Relaxed structures: C2/c Cu6Sn5(001) on F-43m InSb(110)

3 cells of Cu6Sn5(001) on 4 of InSb(110), with [1-10] along [001]; the film is strained by +4.2% and −2.6% in the plane and −0.8% along its normal. The learned potential PET-MAD placed the film on the substrate, for up to three pairs of terminations. DFT then relaxed up to 6 Å on each side of the interface, with the rest of the substrate held and the rest of the film rigid, and the same atoms of each slab alone.

The strained slab of C2/c Cu6Sn5(001) alone (54 Cu and 45 Sn atoms), relaxed in r2SCAN+rVV10:
99
Lattice="0 6.5275 0 -18.4626 0 0 0 0 26.88" pbc="T T F"
Sn -3.097 0.678 6.817
Sn -15.406 2.854 6.817
Sn -9.253 5.03 6.817
Cu -5.67 1.136 6.908
Cu -17.98 3.312 6.908
Cu -11.825 5.488 6.907
Cu -10.398 0.824 7.593
Cu -4.243 2.999 7.594
Cu -16.552 5.175 7.593
Cu -7.87 0.457 7.895
Sn -17.968 0.949 7.86
Cu -1.716 2.634 7.896
Sn -11.814 3.126 7.861
Cu -14.025 4.809 7.895
Sn -5.659 5.301 7.861
Cu -15.287 0.603 8.321
Cu -9.134 2.779 8.322
Cu -2.978 4.954 8.321
Sn -12.689 0.335 8.904
Sn -6.535 2.511 8.904
Sn -0.38 4.687 8.905
Cu -1.808 0.43 9.274
Cu -14.117 2.607 9.274
Cu -7.962 4.783 9.273
Sn -9.37 0.544 10.034
Sn -3.215 2.719 10.035
Sn -15.524 4.895 10.034
Cu -6.657 0.083 10.303
Cu -0.502 2.259 10.303
Cu -12.811 4.435 10.303
Sn -16.295 1.784 10.519
Sn -10.141 3.961 10.52
Sn -3.987 6.136 10.519
Cu -5.403 1.966 11.313
Cu -17.711 4.142 11.313
Cu -11.557 6.318 11.313
Sn -13.037 2.058 11.651
Sn -6.883 4.234 11.651
Sn -0.729 6.409 11.651
Cu -10.355 1.789 12.234
Cu -4.2 3.965 12.234
Cu -16.509 6.14 12.234
Sn -7.687 1.304 12.681
Cu -17.783 1.916 12.683
Sn -1.532 3.48 12.681
Cu -11.629 4.091 12.683
Sn -13.841 5.656 12.681
Cu -5.474 6.267 12.683
Cu -15.187 1.477 13.136
Cu -9.033 3.653 13.136
Cu -2.879 5.829 13.136
Sn -4.054 1.737 13.723
Sn -16.363 3.913 13.723
Sn -10.208 6.088 13.723
Cu -1.415 1.109 14.04
Cu -13.723 3.285 14.04
Cu -7.569 5.461 14.04
Sn -17.209 0.491 14.815
Sn -11.055 2.667 14.815
Sn -4.901 4.843 14.815
Cu -6.257 0.735 15.09
Cu -0.103 2.911 15.09
Cu -12.411 5.086 15.09
Sn -13.726 0.993 15.335
Sn -7.571 3.169 15.335
Sn -1.417 5.345 15.335
Cu -11.105 0.384 16.14
Cu -4.951 2.56 16.14
Cu -17.259 4.736 16.14
Sn -2.329 1.93 16.454
Sn -14.638 4.106 16.454
Sn -8.483 6.282 16.454
Cu -9.59 2.148 17.021
Cu -3.436 4.324 17.021
Cu -15.744 6.5 17.021
Sn -4.797 0.118 17.43
Cu -7.004 1.755 17.42
Sn -17.105 2.294 17.43
Cu -0.85 3.931 17.42
Sn -10.951 4.47 17.43
Cu -13.158 6.107 17.42
Cu -14.41 1.835 17.869
Cu -8.256 4.011 17.869
Cu -2.102 6.186 17.869
Sn -11.71 1.608 18.656
Sn -5.556 3.784 18.656
Sn -17.864 5.959 18.656
Cu -0.958 1.666 18.762
Cu -13.267 3.842 18.762
Cu -7.112 6.018 18.762
Cu -5.72 1.367 19.567
Cu -18.028 3.542 19.567
Cu -11.874 5.718 19.567
Sn -8.486 1.861 19.673
Sn -2.332 4.037 19.673
Sn -14.64 6.212 19.673
Sn -3.173 0.904 20.027
Sn -15.481 3.08 20.027
Sn -9.327 5.256 20.027

The interface (54 Cu, 40 In, 40 Sb and 45 Sn atoms), relaxed in r2SCAN+rVV10:
179
Lattice="0 6.5275 0 -18.4626 0 0 0 0 50.4" pbc="T T F"
Sb -13.847 5.098 7.075
Sb -9.231 5.098 7.075
Sb -4.616 5.098 7.075
Sb 0 5.098 7.075
In -16.158 3.734 7.892
In -11.542 3.734 7.892
In -6.927 3.734 7.892
In -2.311 3.734 7.892
In -18.456 6.472 9.576
In -13.841 6.472 9.576
In -9.225 6.472 9.576
In -4.609 6.472 9.576
Sb -16.149 1.583 9.67
Sb -11.533 1.583 9.67
Sb -6.917 1.583 9.67
Sb -2.302 1.583 9.67
In -16.155 3.264 11.944
In -11.539 3.264 11.944
In -6.923 3.264 11.944
In -2.308 3.264 11.944
Sb -13.847 4.896 11.944
Sb -9.231 4.896 11.944
Sb -4.616 4.896 11.944
Sb 0 4.896 11.944
In -13.847 0 14.252
In -9.231 0 14.252
In -4.616 0 14.252
In 0 0 14.252
Sb -16.155 1.632 14.252
Sb -11.539 1.632 14.252
Sb -6.923 1.632 14.252
Sb -2.308 1.632 14.252
In -16.155 3.264 16.56
In -11.539 3.264 16.56
In -6.923 3.264 16.56
In -2.308 3.264 16.56
Sb -13.847 4.896 16.56
Sb -9.231 4.896 16.56
Sb -4.616 4.896 16.56
Sb 0 4.896 16.56
In -13.847 0 18.868
In -9.231 0 18.868
In -4.616 0 18.868
In 0 0 18.868
Sb -16.155 1.632 18.868
Sb -11.539 1.632 18.868
Sb -6.923 1.632 18.868
Sb -2.308 1.632 18.868
In -16.155 3.264 21.176
In -11.539 3.264 21.176
In -6.923 3.264 21.176
In -2.308 3.264 21.176
Sb -13.847 4.896 21.176
Sb -9.231 4.896 21.176
Sb -4.616 4.896 21.176
Sb 0 4.896 21.176
In -13.847 0 23.483
In -9.231 0 23.483
In -4.616 0 23.483
In 0 0 23.483
Sb -16.155 1.632 23.483
Sb -11.539 1.632 23.483
Sb -6.923 1.632 23.483
Sb -2.308 1.632 23.483
In -2.267 3.427 25.629
Sb -9.364 4.75 25.694
In -11.674 3.14 25.825
In -6.933 3.332 25.757
Sb -18.396 4.939 25.785
Sb -4.602 4.947 25.8
In -16.083 3.232 25.852
Sb -13.84 4.929 25.879
Sb -7.013 1.276 27.667
In -4.364 0.372 27.859
In -0.251 0.212 27.951
Sb -16.103 1.284 27.987
Sb -11.831 1.643 28.228
Sb -2.263 2.25 28.157
In -9.232 5.902 28.212
In -13.754 6.079 28.534
Cu -3.735 5.092 29.627
Cu -16.047 3.102 29.701
Cu -10.018 1.165 29.882
Sn -13.435 3.423 30.044
Sn -1.227 5.573 30.337
Sn -7.475 1.675 30.403
Cu -15.025 1.071 30.541
Cu -2.584 3.207 30.547
Sn -9.918 3.611 30.528
Sn -16.483 5.286 30.787
Cu -8.661 5.851 30.8
Sn -3.944 0.823 30.892
Cu -13.617 5.806 31.418
Cu -1.337 1.397 31.634
Cu -7.389 3.893 31.729
Sn -4.804 4.335 31.836
Sn -17.205 2.171 31.873
Sn -11.061 0.027 31.95
Cu -12.062 4.073 32.297
Cu -5.915 1.966 32.496
Cu -18.274 6.23 32.536
Sn -13.48 1.748 32.788
Cu -15.671 0.159 32.866
Sn -1.144 3.848 32.859
Cu -3.346 2.377 32.962
Cu -9.529 4.575 32.966
Sn -7.253 6.172 33.019
Cu -4.617 0.048 33.417
Cu -10.807 2.262 33.394
Cu -16.949 4.388 33.457
Sn -14.246 4.671 33.869
Sn -1.973 0.295 34.003
Sn -8.153 2.526 33.968
Cu -15.701 2.379 34.243
Cu -9.582 0.244 34.285
Cu -3.408 4.565 34.275
Sn -17.184 0.088 35.037
Sn -11.1 4.419 34.999
Sn -4.88 2.265 35.058
Cu -14.463 0.528 35.316
Cu -2.155 2.704 35.316
Cu -8.309 4.88 35.316
Sn -11.727 0.999 35.595
Sn -17.881 3.174 35.595
Sn -5.572 5.35 35.595
Cu -0.901 0.864 36.368
Cu -7.055 3.04 36.368
Cu -13.209 5.216 36.368
Sn -8.53 0.761 36.685
Sn -14.685 2.937 36.685
Sn -2.376 5.112 36.685
Cu -5.841 1.062 37.275
Cu -11.996 3.238 37.275
Cu -18.15 5.413 37.275
Cu -13.27 0.935 37.724
Sn -3.174 1.546 37.722
Cu -0.961 3.111 37.724
Sn -9.328 3.722 37.722
Cu -7.115 5.287 37.724
Sn -15.482 5.898 37.722
Cu -10.674 1.373 38.178
Cu -16.828 3.549 38.178
Cu -4.519 5.725 38.178
Sn -17.951 1.116 38.765
Sn -5.643 3.292 38.765
Sn -11.797 5.468 38.765
Cu -15.367 1.735 39.09
Cu -3.058 3.911 39.09
Cu -9.212 6.087 39.09
Sn -6.537 0.125 39.898
Sn -12.692 2.301 39.898
Sn -0.383 4.477 39.898
Cu -1.702 2.122 40.091
Cu -7.856 4.298 40.091
Cu -14.011 6.474 40.091
Sn -9.165 1.89 40.308
Sn -15.32 4.066 40.308
Sn -3.011 6.242 40.308
Cu -0.375 0.305 41.109
Cu -6.529 2.48 41.109
Cu -12.684 4.656 41.109
Sn -16.185 0.921 41.608
Sn -3.877 3.097 41.608
Sn -10.031 5.273 41.608
Cu -5.044 0.733 42.035
Cu -11.198 2.909 42.035
Cu -17.352 5.085 42.035
Cu -2.438 1.089 42.424
Cu -8.592 3.265 42.424
Cu -14.746 5.441 42.424
Sn -12.543 0.474 42.522
Sn -0.235 2.649 42.522
Sn -6.389 4.825 42.522
Cu -9.877 1.036 42.745
Cu -16.031 3.212 42.745
Cu -3.722 5.388 42.745
Sn -7.35 1.125 43.377
Sn -13.504 3.3 43.377
Sn -1.196 5.476 43.377

The strained slab of C2/c Cu6Sn5(001) alone (54 Cu and 45 Sn atoms), relaxed in r2SCAN+rVV10:
99
Lattice="0 6.5275 0 -18.4626 0 0 0 0 26.88" pbc="T T F"
Cu -9.737 1.062 6.706
Cu -15.893 3.238 6.707
Cu -3.581 5.417 6.71
Sn -7.201 1.333 7
Sn -13.357 3.51 7
Sn -1.045 5.684 7.001
Sn -3.999 1.28 7.346
Sn -10.152 3.452 7.348
Sn -16.306 5.629 7.348
Cu -14.857 1.27 7.536
Cu -2.547 3.446 7.536
Cu -8.702 5.621 7.535
Cu -1.341 1.471 8.387
Cu -7.496 3.646 8.386
Cu -13.649 5.824 8.387
Sn -17.209 2.161 8.606
Sn -4.901 4.336 8.604
Sn -11.054 6.513 8.605
Cu -5.951 1.919 9.29
Cu -12.104 4.096 9.289
Cu -18.259 6.272 9.291
Cu -15.7 0.155 9.732
Sn -13.444 1.746 9.682
Cu -3.392 2.331 9.732
Sn -1.136 3.922 9.684
Cu -9.546 4.507 9.732
Sn -7.29 6.097 9.682
Cu -4.614 0.053 10.122
Cu -10.769 2.23 10.123
Cu -16.922 4.405 10.123
Sn -1.987 0.299 10.718
Sn -8.14 2.475 10.718
Sn -14.294 4.651 10.718
Cu -9.6 0.203 11.023
Cu -15.754 2.379 11.023
Cu -3.446 4.554 11.023
Sn -17.228 0.069 11.822
Sn -4.92 2.244 11.822
Sn -11.074 4.42 11.822
Cu -14.477 0.535 12.08
Cu -2.168 2.711 12.08
Cu -8.323 4.887 12.08
Sn -11.74 1.006 12.359
Sn -17.895 3.181 12.359
Sn -5.586 5.357 12.359
Cu -0.915 0.872 13.132
Cu -7.069 3.047 13.132
Cu -13.223 5.223 13.132
Sn -8.544 0.768 13.449
Sn -14.698 2.943 13.449
Sn -2.39 5.119 13.449
Cu -5.855 1.069 14.039
Cu -12.009 3.245 14.039
Cu -18.164 5.42 14.039
Cu -13.283 0.942 14.489
Sn -3.187 1.553 14.487
Cu -0.975 3.118 14.489
Sn -9.341 3.729 14.487
Cu -7.129 5.294 14.489
Sn -15.496 5.905 14.487
Cu -10.688 1.38 14.942
Cu -16.842 3.556 14.942
Cu -4.533 5.732 14.942
Sn -17.965 1.123 15.53
Sn -5.657 3.299 15.53
Sn -11.811 5.475 15.53
Cu -15.38 1.742 15.855
Cu -3.072 3.918 15.855
Cu -9.226 6.094 15.855
Sn -6.551 0.132 16.663
Sn -12.705 2.308 16.663
Sn -0.397 4.484 16.663
Cu -1.716 2.129 16.855
Cu -7.87 4.305 16.855
Cu -14.024 6.481 16.855
Sn -9.179 1.897 17.072
Sn -15.333 4.073 17.072
Sn -3.025 6.249 17.072
Cu -0.389 0.312 17.874
Cu -6.543 2.487 17.874
Cu -12.697 4.663 17.874
Sn -16.199 0.928 18.372
Sn -3.89 3.104 18.372
Sn -10.044 5.28 18.372
Cu -5.058 0.74 18.799
Cu -11.212 2.916 18.799
Cu -17.366 5.092 18.799
Cu -2.451 1.096 19.188
Cu -8.606 3.272 19.188
Cu -14.76 5.448 19.188
Sn -12.557 0.481 19.286
Sn -0.249 2.656 19.286
Sn -6.403 4.832 19.286
Cu -9.89 1.043 19.51
Cu -16.044 3.219 19.51
Cu -3.736 5.395 19.51
Sn -7.364 1.131 20.142
Sn -13.518 3.307 20.142
Sn -1.209 5.483 20.142

The interface (54 Cu, 40 In, 40 Sb and 45 Sn atoms), relaxed in r2SCAN+rVV10:
179
Lattice="0 6.5275 0 -18.4626 0 0 0 0 50.4" pbc="T T F"
Sb -13.847 5.098 7.187
Sb -9.231 5.098 7.187
Sb -4.616 5.098 7.187
Sb 0 5.098 7.187
In -16.158 3.734 8.004
In -11.542 3.734 8.004
In -6.927 3.734 8.004
In -2.311 3.734 8.004
In -18.456 6.472 9.688
In -13.841 6.472 9.688
In -9.225 6.472 9.688
In -4.609 6.472 9.688
Sb -16.149 1.583 9.783
Sb -11.533 1.583 9.783
Sb -6.917 1.583 9.783
Sb -2.302 1.583 9.783
In -16.155 3.264 12.057
In -11.539 3.264 12.057
In -6.923 3.264 12.057
In -2.308 3.264 12.057
Sb -13.847 4.896 12.057
Sb -9.231 4.896 12.057
Sb -4.616 4.896 12.057
Sb 0 4.896 12.057
In -13.847 0 14.365
In -9.231 0 14.365
In -4.616 0 14.365
In 0 0 14.365
Sb -16.155 1.632 14.365
Sb -11.539 1.632 14.365
Sb -6.923 1.632 14.365
Sb -2.308 1.632 14.365
In -16.155 3.264 16.672
In -11.539 3.264 16.672
In -6.923 3.264 16.672
In -2.308 3.264 16.672
Sb -13.847 4.896 16.672
Sb -9.231 4.896 16.672
Sb -4.616 4.896 16.672
Sb 0 4.896 16.672
In -13.847 0 18.98
In -9.231 0 18.98
In -4.616 0 18.98
In 0 0 18.98
Sb -16.155 1.632 18.98
Sb -11.539 1.632 18.98
Sb -6.923 1.632 18.98
Sb -2.308 1.632 18.98
In -16.155 3.264 21.288
In -11.539 3.264 21.288
In -6.923 3.264 21.288
In -2.308 3.264 21.288
Sb -13.847 4.896 21.288
Sb -9.231 4.896 21.288
Sb -4.616 4.896 21.288
Sb 0 4.896 21.288
In -13.847 0 23.596
In -9.231 0 23.596
In -4.616 0 23.596
In 0 0 23.596
Sb -16.155 1.632 23.596
Sb -11.539 1.632 23.596
Sb -6.923 1.632 23.596
Sb -2.308 1.632 23.596
In -2.47 3.281 25.844
In -16.128 3.37 25.806
In -6.721 3.392 25.786
Sb -0.085 4.789 25.805
Sb -9.172 4.867 25.847
In -11.567 3.33 25.896
Sb -13.831 5.029 26.036
Sb -4.568 5.154 26.117
Sb -16.492 1.428 27.791
In -9.313 0.029 28.098
Sb -2.623 1.435 28.128
Sb -7.122 1.955 28.208
In -13.948 0.271 28.324
In -0.223 6.102 28.287
Sb -11.308 2.074 28.477
In -4.247 4.137 28.924
Sn -4.969 0.872 29.796
Sn -11.191 5.042 29.932
Sn -16.941 3.178 29.953
Cu -6.468 3.258 30.292
Cu -12.608 0.893 30.405
Sn -13.946 3.587 30.512
Sn -7.863 5.612 30.515
Sn -1.192 2.042 30.574
Cu -0.137 5.074 30.573
Cu -11.145 2.722 31.2
Cu -5.194 5.177 31.206
Cu -17.395 0.674 31.257
Sn -8.562 2.099 31.499
Sn -2.546 4.584 31.51
Sn -14.815 6.52 31.463
Cu -3.682 0.369 32.207
Cu -9.738 4.545 32.166
Cu -15.887 2.4 32.26
Cu -1.087 0.014 32.463
Sn -4.96 2.698 32.516
Sn -11.115 0.41 32.612
Cu -13.343 1.991 32.581
Cu -7.168 4.134 32.609
Sn -17.259 4.859 32.795
Cu -2.337 2.273 32.999
Cu -14.58 4.336 33.068
Cu -8.449 6.448 33.094
Sn -11.917 4.004 33.595
Sn -18.107 1.915 33.682
Sn -5.796 6.218 33.668
Cu -7.226 1.956 33.955
Cu -1.137 4.237 33.963
Cu -13.379 6.319 33.951
Sn -2.554 0.024 34.691
Sn -14.831 2.101 34.742
Sn -8.708 4.257 34.721
Cu -12.119 1.651 34.995
Cu -5.967 3.832 34.993
Cu -18.325 6.059 35.029
Sn -9.381 1.201 35.28
Sn -3.227 3.377 35.28
Sn -15.536 5.553 35.28
Cu -17.018 1.335 36.053
Cu -10.864 3.511 36.053
Cu -4.71 5.687 36.053
Sn -6.185 1.439 36.37
Sn -0.031 3.615 36.37
Sn -12.339 5.791 36.37
Cu -3.496 1.138 36.96
Cu -15.805 3.314 36.96
Cu -9.65 5.49 36.96
Sn -0.828 0.653 37.407
Cu -10.924 1.265 37.409
Sn -13.137 2.829 37.407
Cu -4.77 3.441 37.409
Sn -6.982 5.005 37.407
Cu -17.078 5.617 37.409
Cu -8.328 0.827 37.863
Cu -2.174 3.003 37.863
Cu -14.483 5.178 37.863
Sn -15.658 1.086 38.45
Sn -9.504 3.262 38.45
Sn -3.35 5.437 38.45
Cu -13.025 0.457 38.775
Cu -6.871 2.633 38.775
Cu -0.717 4.809 38.775
Sn -4.194 2.077 39.575
Sn -16.502 4.253 39.575
Sn -10.348 6.429 39.575
Cu -17.821 0.076 39.797
Cu -11.667 2.252 39.797
Cu -5.513 4.427 39.797
Sn -6.836 0.3 40.033
Sn -0.681 2.476 40.033
Sn -12.99 4.652 40.033
Cu -16.535 1.932 40.818
Cu -10.38 4.107 40.818
Cu -4.226 6.283 40.818
Sn -13.928 1.351 41.177
Sn -7.774 3.527 41.177
Sn -1.62 5.703 41.177
Cu -2.726 1.532 41.755
Cu -15.034 3.708 41.755
Cu -8.88 5.884 41.755
Cu -0.118 1.1 42.174
Sn -10.098 1.752 42.193
Cu -12.426 3.276 42.174
Sn -3.944 3.928 42.193
Cu -6.272 5.451 42.174
Sn -16.252 6.104 42.193
Cu -7.472 1.206 42.472
Cu -1.317 3.382 42.472
Cu -13.626 5.558 42.472
Sn -4.901 0.896 43.249
Cu -12.326 0.981 43.164
Sn -17.209 3.072 43.249
Cu -6.172 3.157 43.164
Sn -11.055 5.247 43.249
Cu -0.018 5.333 43.164

The strained slab of C2/c Cu6Sn5(001) alone (54 Cu and 45 Sn atoms), relaxed in r2SCAN+rVV10:
99
Lattice="0 6.5275 0 -18.4626 0 0 0 0 26.88" pbc="T T F"
Sn -5.101 0.899 6.802
Sn -17.42 3.072 6.802
Sn -11.251 5.251 6.802
Sn -1.603 1.221 7.203
Sn -13.905 3.4 7.204
Sn -7.755 5.575 7.203
Cu -12.545 0.969 7.282
Cu -6.393 3.146 7.282
Cu -0.241 5.323 7.281
Cu -17.401 0.736 8.084
Cu -11.247 2.913 8.082
Cu -5.094 5.089 8.082
Sn -14.767 0.002 8.19
Sn -8.613 2.178 8.19
Sn -2.46 4.354 8.191
Cu -3.581 0.301 8.976
Cu -15.888 2.477 8.97
Cu -9.734 4.651 8.977
Sn -11.078 0.523 9.419
Cu -13.349 2.038 9.449
Sn -4.925 2.699 9.418
Cu -7.195 4.214 9.449
Sn -17.233 4.875 9.417
Cu -1.042 6.39 9.449
Cu -2.263 2.175 9.822
Cu -14.572 4.351 9.822
Cu -8.417 6.527 9.822
Sn -18.09 1.91 10.395
Sn -11.937 4.085 10.396
Sn -5.783 6.261 10.396
Cu -7.25 2.013 10.736
Cu -1.095 4.188 10.736
Cu -13.404 6.364 10.736
Sn -14.882 2.142 11.517
Sn -8.726 4.317 11.518
Sn -2.572 6.493 11.518
Cu -12.139 1.686 11.8
Cu -5.984 3.861 11.799
Cu -18.293 6.037 11.799
Sn -9.385 1.217 12.061
Sn -3.231 3.392 12.061
Sn -15.539 5.568 12.061
Cu -17.022 1.351 12.834
Cu -10.868 3.527 12.834
Cu -4.714 5.702 12.834
Sn -6.189 1.455 13.151
Sn -0.035 3.631 13.151
Sn -12.343 5.806 13.151
Cu -3.5 1.153 13.741
Cu -15.808 3.329 13.741
Cu -9.654 5.505 13.741
Sn -0.832 0.669 14.189
Cu -10.928 1.28 14.191
Sn -13.14 2.845 14.189
Cu -4.774 3.456 14.191
Sn -6.986 5.021 14.189
Cu -17.082 5.632 14.191
Cu -8.332 0.842 14.644
Cu -2.178 3.018 14.644
Cu -14.486 5.194 14.644
Sn -15.662 1.101 15.231
Sn -9.508 3.277 15.231
Sn -3.354 5.453 15.231
Cu -13.029 0.473 15.556
Cu -6.875 2.648 15.556
Cu -0.72 4.824 15.556
Sn -4.198 2.093 16.356
Sn -16.506 4.269 16.356
Sn -10.352 6.445 16.356
Cu -17.825 0.091 16.578
Cu -11.671 2.267 16.578
Cu -5.516 4.443 16.578
Sn -6.84 0.316 16.814
Sn -0.685 2.492 16.814
Sn -12.994 4.667 16.814
Cu -16.539 1.947 17.599
Cu -10.384 4.123 17.599
Cu -4.23 6.299 17.599
Sn -13.932 1.367 17.958
Sn -7.778 3.542 17.958
Sn -1.623 5.718 17.958
Cu -2.73 1.548 18.536
Cu -15.038 3.724 18.536
Cu -8.884 5.9 18.536
Cu -0.122 1.115 18.955
Sn -10.102 1.768 18.974
Cu -12.43 3.291 18.955
Sn -3.948 3.944 18.974
Cu -6.276 5.467 18.955
Sn -16.256 6.12 18.974
Cu -7.476 1.222 19.253
Cu -1.321 3.397 19.253
Cu -13.63 5.573 19.253
Cu -12.33 0.996 19.945
Cu -6.176 3.172 19.945
Cu -0.022 5.348 19.945
Sn -4.905 0.911 20.03
Sn -17.213 3.087 20.03
Sn -11.059 5.263 20.03
